Relaxed crystal structures

AgHg2GaS4 (Pmn21), relaxed in r2SCAN+rVV10:
{"group": "Pmn2_1", "cell": {"a": 8.119, "b": 6.921, "c": 6.649}, "sites": [["Ag", "2a", 0, 0.8423, 0], ["Hg", "4b", 0.2543, 0.3197, 0.0127], ["Ga", "2a", 0, 0.1794, 0.5022], ["S", "2a", 0, 0.8706, 0.3808], ["S", "2a", 0, 0.1769, 0.8444], ["S", "4b", 0.2351, 0.3261, 0.3938]]}

LiHg2GaS4 (I-42m), relaxed in r2SCAN+rVV10:
{"group": "I-42m", "cell": {"a": 5.732, "c": 10.987}, "sites": [["Li", "2a", 0, 0, 0], ["Hg", "4d", 0, 0.5, 0.25], ["Ga", "2b", 0, 0, 0.5], ["S", "8i", 0.2386, 0.2386, 0.3899]]}

LiZn2GaS4 (I-42m), relaxed in r2SCAN+rVV10:
{"group": "I-42m", "cell": {"a": 5.432, "c": 10.536}, "sites": [["Li", "2a", 0, 0, 0], ["Zn", "4d", 0, 0.5, 0.25], ["Ga", "2b", 0, 0, 0.5], ["S", "8i", 0.242, 0.242, 0.3752]]}

AgCd2GaS4 (I-42m), relaxed in r2SCAN+rVV10:
{"group": "I-42m", "cell": {"a": 5.805, "c": 10.966}, "sites": [["Ag", "2a", 0, 0, 0], ["Cd", "4d", 0, 0.5, 0.25], ["Ga", "2b", 0, 0, 0.5], ["S", "8i", 0.2299, 0.2299, 0.3835]]}
